Relaxed surfaces of PrIrSn2 (Immm)

Miller indices refer to the conventional cell with roughly a = 4.7 Å, b = 9.7 Å, c = 17.3 Å. A slab's termination, or an adsorbate's site, needn't be the most stable one. Unless it was free, the lattice is the bulk crystal's, which may come from another functional.

A (103) slab (12 Ir, 12 Pr and 24 Sn atoms), relaxed in r2SCAN:
48
Lattice="9.6324 0 0 -4.8162 11.0784 0 0 0 25.6806" pbc="T T F"
Sn 3.314 2.861 7.82
Sn 6.319 2.861 7.82
Pr 0 2.744 8.049
Sn 4.816 10.563 8.367
Sn 0 10.835 8.493
Ir 2.344 0.608 8.971
Ir 7.288 0.608 8.971
Sn 4.816 5.686 9.496
Pr -2.509 8.187 9.542
Pr 2.509 8.187 9.542
Ir 2.412 4.715 9.569
Ir 7.221 4.715 9.569
Sn 0 5.714 9.703
Sn 1.529 2.556 10.759
Pr 4.816 2.592 10.758
Sn 8.103 2.556 10.759
Sn -1.573 10.91 11.352
Sn 1.573 10.91 11.352
Pr 4.816 10.847 11.563
Sn 4.816 7.547 11.829
Sn 0 7.676 11.914
Ir -2.432 8.685 12.543
Ir 2.432 8.685 12.543
Pr 2.439 5.259 12.84
Pr 7.193 5.259 12.84
Ir 2.432 1.832 13.137
Ir 7.2 1.832 13.137
Sn 0 2.841 13.766
Sn 4.816 2.97 13.852
Pr 0 10.749 14.118
Sn -3.243 10.686 14.328
Sn 3.243 10.686 14.328
Pr 4.816 7.925 14.922
Sn -1.529 7.961 14.922
Sn 1.529 7.961 14.922
Sn 0 4.803 15.978
Pr 2.509 2.33 16.138
Pr 7.123 2.33 16.138
Ir -2.412 5.802 16.112
Ir 2.412 5.802 16.112
Sn 4.816 4.831 16.185
Ir -2.344 9.91 16.71
Ir 2.344 9.91 16.71
Sn 4.816 10.761 17.188
Sn 0 11.033 17.313
Pr 0 7.774 17.632
Sn -3.314 7.657 17.86
Sn 3.314 7.657 17.86

A (103) slab with H2O added as an adsorbate (2 H, 12 Ir, 1 O, 12 Pr and 24 Sn atoms), relaxed in r2SCAN with the first 25 atoms held:
51
Lattice="9.6324 0 0 -4.8162 11.0784 0 0 0 25.6806" pbc="T T F"
Sn 3.314 2.861 6.57
Sn 6.319 2.861 6.57
Pr 0 2.744 6.799
Sn 4.816 10.563 7.117
Sn 0 10.835 7.243
Ir 2.344 0.608 7.721
Ir 7.288 0.608 7.721
Sn 4.816 5.686 8.246
Ir 2.412 4.715 8.319
Ir 7.221 4.715 8.319
Pr -2.509 8.187 8.292
Pr 2.509 8.187 8.292
Sn 0 5.714 8.453
Sn 1.529 2.556 9.509
Pr 4.816 2.592 9.508
Sn 8.103 2.556 9.509
Sn -1.573 10.91 10.102
Sn 1.573 10.91 10.102
Pr 4.816 10.847 10.313
Sn 4.816 7.547 10.579
Sn 0 7.676 10.664
Ir -2.432 8.685 11.293
Ir 2.432 8.685 11.293
Pr 2.439 5.259 11.59
Pr 7.193 5.259 11.59
Ir 2.434 1.831 11.886
Ir 7.201 1.832 11.887
Sn 0.002 2.834 12.516
Sn 4.817 2.968 12.601
Pr 0 10.743 12.862
Sn -3.238 10.684 13.08
Sn 3.239 10.684 13.081
Pr 4.817 7.927 13.669
Sn -1.523 7.964 13.676
Sn 1.525 7.963 13.676
Sn 0.001 4.807 14.71
Pr 2.507 2.332 14.883
Pr 7.127 2.334 14.884
Sn 4.817 4.831 14.928
Ir -2.411 5.802 14.859
Ir 2.412 5.803 14.863
Ir -2.344 9.912 15.469
Ir 2.345 9.911 15.469
Sn 4.816 10.773 15.934
Sn 0 11.045 16.046
Pr 0.002 7.748 16.436
Sn -3.317 7.656 16.602
Sn 3.321 7.657 16.604
O 0.035 8.642 18.857
H -0.725 9.238 18.908
H 0.808 9.225 18.874

A (103) slab with H2O added as an adsorbate (2 H, 12 Ir, 1 O, 12 Pr and 24 Sn atoms), relaxed in r2SCAN with the first 25 atoms held:
51
Lattice="9.6324 0 0 -4.8162 11.0784 0 0 0 25.6806" pbc="T T F"
Sn 3.314 2.861 6.57
Sn 6.319 2.861 6.57
Pr 0 2.744 6.799
Sn 4.816 10.563 7.117
Sn 0 10.835 7.243
Ir 2.344 0.608 7.721
Ir 7.288 0.608 7.721
Sn 4.816 5.686 8.246
Ir 2.412 4.715 8.319
Ir 7.221 4.715 8.319
Pr -2.509 8.187 8.292
Pr 2.509 8.187 8.292
Sn 0 5.714 8.453
Sn 1.529 2.556 9.509
Pr 4.816 2.592 9.508
Sn 8.103 2.556 9.509
Sn -1.573 10.91 10.102
Sn 1.573 10.91 10.102
Pr 4.816 10.847 10.313
Sn 4.816 7.547 10.579
Sn 0 7.676 10.664
Ir -2.432 8.685 11.293
Ir 2.432 8.685 11.293
Pr 2.439 5.259 11.59
Pr 7.193 5.259 11.59
Ir 2.436 1.837 11.884
Ir 7.196 1.837 11.884
Sn 0 2.833 12.509
Sn 4.816 2.977 12.603
Pr 0 10.751 12.865
Sn -3.238 10.689 13.076
Sn 3.238 10.689 13.076
Pr 4.816 7.934 13.664
Sn -1.525 7.969 13.684
Sn 1.525 7.969 13.684
Sn 0 4.815 14.685
Pr 2.504 2.337 14.88
Pr 7.128 2.337 14.88
Sn 4.816 4.837 14.943
Ir -2.41 5.807 14.881
Ir 2.41 5.807 14.881
Ir -2.345 9.929 15.462
Ir 2.345 9.929 15.462
Sn 4.816 10.791 15.934
Sn 0 11.056 16.056
Pr 0 7.786 16.438
Sn -3.321 7.683 16.598
Sn 3.321 7.683 16.598
H -0.768 5.408 18.005
H 0.768 5.408 18.005
O 0 5.949 18.24

A (103) slab with NH3 added as an adsorbate (3 H, 12 Ir, 1 N, 12 Pr and 24 Sn atoms), relaxed in r2SCAN with the first 25 atoms held:
52
Lattice="9.6324 0 0 -4.8162 11.0784 0 0 0 25.6806" pbc="T T F"
Sn 3.314 2.861 6.57
Sn 6.319 2.861 6.57
Pr 0 2.744 6.799
Sn 4.816 10.563 7.117
Sn 0 10.835 7.243
Ir 2.344 0.608 7.721
Ir 7.288 0.608 7.721
Sn 4.816 5.686 8.246
Ir 2.412 4.715 8.319
Ir 7.221 4.715 8.319
Pr -2.509 8.187 8.292
Pr 2.509 8.187 8.292
Sn 0 5.714 8.453
Sn 1.529 2.556 9.509
Pr 4.816 2.592 9.508
Sn 8.103 2.556 9.509
Sn -1.573 10.91 10.102
Sn 1.573 10.91 10.102
Pr 4.816 10.847 10.313
Sn 4.816 7.547 10.579
Sn 0 7.676 10.664
Ir -2.432 8.685 11.293
Ir 2.432 8.685 11.293
Pr 2.439 5.259 11.59
Pr 7.193 5.259 11.59
Ir 2.433 1.833 11.886
Ir 7.2 1.833 11.887
Sn 0.001 2.84 12.518
Sn 4.817 2.966 12.602
Pr 0 10.738 12.866
Sn -3.24 10.684 13.077
Sn 3.24 10.683 13.077
Pr 4.817 7.926 13.672
Sn -1.522 7.963 13.676
Sn 1.522 7.961 13.676
Sn 0.002 4.817 14.721
Pr 2.506 2.33 14.881
Pr 7.128 2.329 14.883
Sn 4.819 4.829 14.931
Ir -2.412 5.803 14.861
Ir 2.416 5.803 14.862
Ir -2.347 9.911 15.464
Ir 2.343 9.911 15.462
Sn 4.814 10.769 15.935
Sn -0.002 11.04 16.059
Pr 0 7.771 16.453
Sn -3.319 7.655 16.607
Sn 3.318 7.658 16.607
N -0.003 8.367 19.041
H 0.82 8.94 19.198
H -0.815 8.96 19.179
H -0.021 7.652 19.758

A (001) slab (8 Ir, 8 Pr and 16 Sn atoms), relaxed in r2SCAN:
32
Lattice="9.2716 0 0 4.6358 9.6324 0 0 0 24.1842" pbc="T T F"
Pr 9.132 2.317 8.334
Pr 9.411 7.315 8.334
Sn 6.954 0 8.958
Sn 2.318 0 9.123
Sn 7.219 4.795 9.247
Sn 11.324 4.838 9.247
Ir 2.207 2.38 10.245
Ir 7.065 7.253 10.245
Ir 7.057 2.341 10.408
Ir 11.486 7.292 10.408
Sn 4.62 3.261 10.934
Sn 4.652 6.372 10.934
Pr 4.8 0.035 11.349
Pr 13.743 9.597 11.349
Sn 9.286 3.318 11.416
Sn 9.257 6.314 11.416
Sn 2.303 1.498 12.768
Pr 6.789 4.781 12.835
Pr 2.482 4.851 12.835
Sn 6.969 8.134 12.768
Sn 6.97 1.555 13.25
Sn 11.574 8.077 13.25
Ir 4.532 2.476 13.777
Ir 4.739 7.157 13.777
Ir 9.383 2.437 13.939
Ir 9.16 7.196 13.939
Sn 4.37 0.021 14.937
Sn 4.901 9.611 14.937
Sn 9.272 4.816 15.062
Sn 4.636 4.816 15.227
Pr 2.457 2.499 15.85
Pr 6.814 7.133 15.85

A (001) slab with H2O added as an adsorbate (2 H, 8 Ir, 1 O, 8 Pr and 16 Sn atoms), relaxed in r2SCAN with the first 16 atoms held:
35
Lattice="9.2716 0 0 4.6358 9.6324 0 0 0 24.1842" pbc="T T F"
Pr 9.132 2.317 7.084
Pr 9.411 7.315 7.084
Sn 6.954 0 7.708
Sn 2.318 0 7.873
Sn 7.219 4.795 7.997
Sn 11.324 4.838 7.997
Ir 2.207 2.38 8.995
Ir 7.065 7.253 8.995
Ir 7.057 2.341 9.158
Ir 11.486 7.292 9.158
Sn 4.62 3.261 9.684
Sn 4.652 6.372 9.684
Pr 4.8 0.035 10.099
Pr 13.743 9.597 10.099
Sn 9.286 3.318 10.166
Sn 9.257 6.314 10.166
Sn 2.305 1.499 11.515
Sn 6.967 8.125 11.522
Pr 2.489 4.848 11.585
Pr 6.785 4.78 11.612
Sn 6.973 1.552 11.991
Sn 11.577 8.078 11.997
Ir 4.539 2.472 12.515
Ir 4.732 7.157 12.521
Ir 9.382 2.427 12.684
Ir 9.168 7.201 12.686
Sn 4.381 0.027 13.682
Sn 4.913 9.598 13.678
Sn 9.318 4.818 13.811
Sn 4.597 4.837 13.983
Pr 2.461 2.507 14.6
Pr 6.858 7.13 14.654
H 6.204 4.985 16.38
H 7.723 4.991 16.563
O 6.937 5.535 16.726

A (001) slab with NH3 added as an adsorbate (3 H, 8 Ir, 1 N, 8 Pr and 16 Sn atoms), relaxed in r2SCAN with the first 16 atoms held:
36
Lattice="9.2716 0 0 4.6358 9.6324 0 0 0 24.1842" pbc="T T F"
Pr 9.132 2.317 7.084
Pr 9.411 7.315 7.084
Sn 6.954 0 7.708
Sn 2.318 0 7.873
Sn 7.219 4.795 7.997
Sn 11.324 4.838 7.997
Ir 2.207 2.38 8.995
Ir 7.065 7.253 8.995
Ir 7.057 2.341 9.158
Ir 11.486 7.292 9.158
Sn 4.62 3.261 9.684
Sn 4.652 6.372 9.684
Pr 4.8 0.035 10.099
Pr 13.743 9.597 10.099
Sn 9.286 3.318 10.166
Sn 9.257 6.314 10.166
Sn 2.305 1.497 11.512
Sn 6.967 8.123 11.522
Pr 6.784 4.78 11.61
Pr 2.486 4.85 11.593
Sn 6.972 1.552 11.993
Sn 11.576 8.081 11.995
Ir 4.536 2.474 12.519
Ir 4.726 7.153 12.515
Ir 9.383 2.426 12.684
Ir 9.171 7.202 12.684
Sn 4.383 0.026 13.691
Sn 4.907 9.596 13.682
Sn 9.288 4.816 13.814
Sn 4.621 4.833 13.989
Pr 2.457 2.507 14.589
Pr 6.861 7.142 14.653
H 6.255 5.127 16.791
H 7.857 5.314 17.008
N 6.975 5.817 17.004
H 6.809 6.163 17.942

A (105) slab (16 Ir, 16 Pr and 32 Sn atoms), relaxed in r2SCAN:
64
Lattice="9.6324 0 0 -4.8162 14.4462 0 0 0 25.1411" pbc="T T F"
Sn 4.816 4.694 8.096
Sn 4.816 9.382 8.178
Sn 1.503 1.128 8.334
Sn 8.13 1.128 8.334
Pr 4.816 1.393 8.303
Sn -1.54 12.822 8.29
Sn 1.54 12.822 8.29
Ir 2.503 3.519 8.35
Ir 7.13 3.519 8.35
Sn 0 4.282 8.437
Sn 0 9.546 8.351
Pr 4.816 12.637 8.445
Pr 2.473 6.882 8.788
Pr 7.16 6.882 8.788
Ir -2.468 10.409 8.975
Ir 2.468 10.409 8.975
Ir -2.388 14.323 10.51
Ir 2.388 14.323 10.51
Sn 4.816 5.797 10.896
Sn 0 5.982 10.926
Pr 2.472 3.293 11.133
Pr 7.161 3.293 11.133
Sn -1.575 9.091 11.124
Sn 1.575 9.091 11.124
Sn -3.279 11.928 11.139
Pr 0 11.893 11.111
Sn 3.279 11.928 11.139
Sn 0 0.562 11.346
Sn 4.816 0.598 11.415
Pr 4.816 9.059 11.36
Ir 2.431 6.683 11.875
Ir 7.202 6.683 11.875
Ir -2.386 10.622 13.266
Ir 2.386 10.622 13.266
Sn 4.816 2.261 13.726
Sn 0 2.297 13.795
Pr 0 8.247 13.781
Sn -1.537 5.377 14.002
Sn 1.537 5.377 14.002
Pr 4.816 5.412 14.03
Sn 3.241 8.214 14.017
Sn 6.392 8.214 14.017
Pr -2.344 14.012 14.008
Pr 2.344 14.012 14.008
Sn 4.816 11.323 14.216
Sn 0 11.508 14.245
Ir 2.428 2.982 14.631
Ir 7.204 2.982 14.631
Ir 2.348 6.896 16.166
Ir 7.284 6.896 16.166
Pr -2.344 10.423 16.353
Pr 2.344 10.423 16.353
Pr 0 4.668 16.696
Sn 4.816 13.023 16.704
Pr 4.816 1.466 16.838
Sn 1.503 1.731 16.807
Sn 8.13 1.731 16.807
Sn 4.816 7.759 16.79
Ir -2.313 13.786 16.791
Ir 2.313 13.786 16.791
Sn 3.277 4.484 16.852
Sn 6.356 4.484 16.852
Sn 0 7.924 16.963
Sn 0 12.611 17.045

A (105) slab with H2O added as an adsorbate (2 H, 16 Ir, 1 O, 16 Pr and 32 Sn atoms), relaxed in r2SCAN with the first 32 atoms held:
67
Lattice="9.6324 0 0 -4.8162 14.4462 0 0 0 25.1411" pbc="T T F"
Sn 4.816 4.694 6.846
Sn 4.816 9.382 6.928
Sn -1.54 12.822 7.04
Sn 1.54 12.822 7.04
Sn 1.503 1.128 7.084
Sn 8.13 1.128 7.084
Pr 4.816 1.393 7.053
Ir 2.503 3.519 7.1
Ir 7.13 3.519 7.1
Sn 0 9.546 7.101
Sn 0 4.282 7.187
Pr 4.816 12.637 7.195
Pr 2.473 6.882 7.538
Pr 7.16 6.882 7.538
Ir -2.468 10.409 7.725
Ir 2.468 10.409 7.725
Ir -2.388 14.323 9.26
Ir 2.388 14.323 9.26
Sn 4.816 5.797 9.646
Sn 0 5.982 9.676
Pr 2.472 3.293 9.883
Pr 7.161 3.293 9.883
Sn -1.575 9.091 9.874
Sn 1.575 9.091 9.874
Sn -3.279 11.928 9.889
Pr 0 11.893 9.861
Sn 3.279 11.928 9.889
Sn 0 0.562 10.096
Pr 4.816 9.059 10.11
Sn 4.816 0.598 10.165
Ir 2.431 6.683 10.625
Ir 7.202 6.683 10.625
Ir -2.388 10.622 12.016
Ir 2.388 10.622 12.016
Sn 4.818 2.253 12.494
Pr 0 8.236 12.529
Sn 0.001 2.284 12.553
Sn -1.536 5.371 12.749
Sn 1.538 5.37 12.749
Pr 4.817 5.412 12.774
Sn 3.24 8.212 12.766
Sn 6.393 8.212 12.766
Pr -2.332 14.008 12.774
Pr 2.333 14.008 12.777
Sn 4.817 11.324 12.97
Sn 0 11.492 12.98
Ir 2.43 2.975 13.385
Ir 7.205 2.976 13.385
Ir 2.344 6.895 14.913
Ir 7.288 6.894 14.913
Pr -2.353 10.415 15.101
Pr 2.353 10.414 15.101
Pr 0 4.653 15.436
Sn 4.816 7.755 15.535
Sn 4.817 12.991 15.499
Sn 1.499 1.71 15.551
Sn 8.133 1.711 15.553
Sn 3.274 4.49 15.598
Sn 6.358 4.489 15.598
Ir -2.326 13.76 15.567
Ir 2.327 13.76 15.566
Pr 4.817 1.487 15.683
Sn 0 7.919 15.714
Sn 0.001 12.61 15.727
H 3.951 0.27 18.171
O 4.72 0.865 18.179
H 5.48 0.278 18.306

A (105) slab with NH3 added as an adsorbate (3 H, 16 Ir, 1 N, 16 Pr and 32 Sn atoms), relaxed in r2SCAN with the first 32 atoms held:
68
Lattice="9.6324 0 0 -4.8162 14.4462 0 0 0 25.1411" pbc="T T F"
Sn 4.816 4.694 6.846
Sn 4.816 9.382 6.928
Sn -1.54 12.822 7.04
Sn 1.54 12.822 7.04
Sn 1.503 1.128 7.084
Sn 8.13 1.128 7.084
Pr 4.816 1.393 7.053
Ir 2.503 3.519 7.1
Ir 7.13 3.519 7.1
Sn 0 9.546 7.101
Sn 0 4.282 7.187
Pr 4.816 12.637 7.195
Pr 2.473 6.882 7.538
Pr 7.16 6.882 7.538
Ir -2.468 10.409 7.725
Ir 2.468 10.409 7.725
Ir -2.388 14.323 9.26
Ir 2.388 14.323 9.26
Sn 4.816 5.797 9.646
Sn 0 5.982 9.676
Pr 2.472 3.293 9.883
Pr 7.161 3.293 9.883
Sn -1.575 9.091 9.874
Sn 1.575 9.091 9.874
Sn -3.279 11.928 9.889
Pr 0 11.893 9.861
Sn 3.279 11.928 9.889
Sn 0 0.562 10.096
Pr 4.816 9.059 10.11
Sn 4.816 0.598 10.165
Ir 2.431 6.683 10.625
Ir 7.202 6.683 10.625
Ir -2.385 10.625 12.013
Ir 2.387 10.624 12.013
Sn 4.817 2.267 12.469
Pr 0.002 8.238 12.528
Sn -0.001 2.3 12.553
Sn -1.526 5.374 12.757
Sn 1.53 5.375 12.758
Pr 4.818 5.418 12.775
Sn 3.238 8.214 12.769
Sn 6.396 8.215 12.768
Pr -2.343 14.001 12.759
Pr 2.344 14.004 12.759
Sn 4.817 11.314 12.969
Sn 0.001 11.496 12.998
Ir 2.429 2.98 13.378
Ir 7.204 2.982 13.383
Ir 2.348 6.894 14.921
Ir 7.293 6.897 14.918
Pr -2.343 10.415 15.107
Pr 2.346 10.416 15.106
Sn 1.506 1.722 15.549
Pr 0.005 4.668 15.539
Sn 4.82 7.761 15.532
Sn 4.817 13.023 15.45
Ir -2.306 13.778 15.549
Ir 2.306 13.779 15.549
Pr 4.816 1.447 15.561
Sn 8.127 1.724 15.554
Sn 3.291 4.479 15.587
Sn 6.352 4.485 15.592
Sn 0.004 7.943 15.71
Sn 0.001 12.584 15.81
N 0.032 4.843 18.174
H -0.789 5.348 18.491
H 0.846 5.372 18.47
H 0.051 3.955 18.66

A (001) slab (16 Ir, 16 Pr and 32 Sn atoms), relaxed in r2SCAN:
64
Lattice="9.2716 0 0 0 9.6324 0 0 0 32.8084" pbc="T T F"
Pr 0 2.252 8.287
Pr 0 7.381 8.287
Sn 2.21 0 9.038
Sn 7.062 0 9.038
Sn 2.017 4.816 9.268
Sn 7.254 4.816 9.268
Ir 2.255 2.357 10.318
Ir 7.016 2.357 10.318
Ir 2.255 7.276 10.318
Ir 7.016 7.276 10.318
Sn 4.636 3.268 11.035
Sn 4.636 6.364 11.035
Pr 4.636 0 11.193
Pr 0 0 11.418
Sn 0 3.283 11.359
Sn 0 6.35 11.359
Pr 2.392 4.816 12.802
Pr 6.879 4.816 12.802
Sn 2.342 1.537 12.968
Sn 6.93 1.537 12.968
Sn 2.342 8.096 12.968
Sn 6.93 8.096 12.968
Ir 0 2.395 13.904
Ir 4.636 2.432 13.855
Ir 0 7.238 13.904
Ir 4.636 7.2 13.855
Sn 4.636 0 14.939
Sn 0 0 14.985
Sn 0 4.816 15.007
Sn 4.636 4.816 15.011
Pr 2.312 2.553 16.404
Pr 6.96 2.553 16.404
Pr 2.312 7.079 16.404
Pr 6.96 7.079 16.404
Sn 0 0 17.823
Sn 0 4.816 17.802
Sn 4.636 4.816 17.797
Sn 4.636 0 17.869
Ir 0 2.395 18.904
Ir 0 7.238 18.904
Ir 4.636 2.432 18.953
Ir 4.636 7.2 18.953
Sn 2.342 1.537 19.841
Sn 6.93 1.537 19.841
Sn 2.342 8.096 19.841
Sn 6.93 8.096 19.841
Pr 2.392 4.816 20.007
Pr 6.879 4.816 20.007
Pr 0 0 21.39
Sn 0 3.283 21.449
Sn 0 6.35 21.449
Pr 4.636 0 21.615
Sn 4.636 3.268 21.773
Sn 4.636 6.364 21.773
Ir 2.255 2.357 22.491
Ir 7.016 2.357 22.491
Ir 2.255 7.276 22.491
Ir 7.016 7.276 22.491
Sn 2.017 4.816 23.54
Sn 7.254 4.816 23.54
Sn 2.21 0 23.77
Sn 7.062 0 23.77
Pr 0 2.252 24.522
Pr 0 7.381 24.522

A (001) slab (8 Ir, 8 Pr and 16 Sn atoms), relaxed in r2SCAN with the first 13 atoms held:
32
Lattice="4.6358 0 0 0 9.6324 0 0 0 31.412" pbc="T T F"
Pr 2.318 4.816 12.816
Sn 2.318 1.551 12.967
Sn 2.318 8.081 12.967
Ir 0 2.413 13.882
Ir 0 7.22 13.882
Sn 0 0 14.967
Sn 0 4.816 15.008
Pr 2.318 2.562 16.404
Pr 2.318 7.071 16.404
Sn 0 0 17.842
Sn 0 4.816 17.801
Ir 0 2.413 18.926
Ir 0 7.22 18.926
Pr 0 2.283 8.293
Pr 0 7.35 8.293
Sn 2.318 0 8.854
Sn 2.318 4.816 9.005
Ir 2.318 2.401 10.256
Ir 2.318 7.232 10.256
Pr 0 0 11.278
Sn 0 3.288 11.294
Sn 0 6.345 11.294
Sn 2.318 1.55 19.826
Sn 2.318 8.083 19.826
Pr 2.318 4.816 19.937
Pr 0 0 21.392
Sn 0 3.257 21.623
Sn 0 6.375 21.623
Ir 2.318 2.318 22.46
Ir 2.318 7.315 22.46
Sn 2.318 4.816 23.432
Sn 2.318 0 23.599

A (101) slab (12 Ir, 12 Pr and 24 Sn atoms), relaxed in r2SCAN with the first 18 atoms held:
48
Lattice="9.6324 0 0 -4.8162 8.9302 0 0 0 28.9908" pbc="T T F"
Pr -2.562 7.727 12.257
Pr 2.562 7.727 12.257
Sn 3.265 2.116 13.149
Sn 6.367 2.116 13.149
Pr 0 2.262 13.188
Ir -2.413 4.69 13.841
Ir 2.413 4.69 13.841
Sn 0 5.737 14.122
Sn 4.816 5.777 14.133
Sn 0 8.514 14.869
Sn 4.816 8.474 14.858
Ir 2.404 0.63 15.15
Ir 7.229 0.63 15.15
Pr 4.816 3.059 15.803
Sn -1.551 3.204 15.842
Sn 1.551 3.204 15.842
Pr -2.562 6.524 16.734
Pr 2.562 6.524 16.734
Pr -2.351 8.884 8.442
Sn 3.321 3.498 8.464
Sn 6.376 3.627 8.555
Pr 0.021 3.689 8.807
Sn 4.771 6.927 9.298
Sn 0.161 6.987 9.394
Ir -2.366 6.123 9.508
Ir 2.466 5.842 9.564
Sn -0.091 0.786 10.348
Sn 4.929 0.876 10.489
Ir 2.43 1.881 10.588
Ir 7.252 2.079 10.625
Pr 4.787 4.295 11.327
Sn 1.52 4.388 11.43
Sn -1.54 4.51 11.398
Sn 6.356 0.81 17.593
Sn 3.296 0.933 17.561
Pr 0.029 1.025 17.664
Ir 7.197 3.241 18.366
Ir 2.386 3.44 18.403
Sn -0.113 4.445 18.502
Sn 4.907 4.534 18.642
Ir -2.466 8.409 19.426
Ir 2.366 8.128 19.483
Sn -0.161 7.263 19.596
Sn 4.861 7.324 19.692
Pr 4.795 1.632 20.184
Sn 8.072 1.693 20.436
Sn 1.495 1.822 20.527
Pr 2.351 5.367 20.549
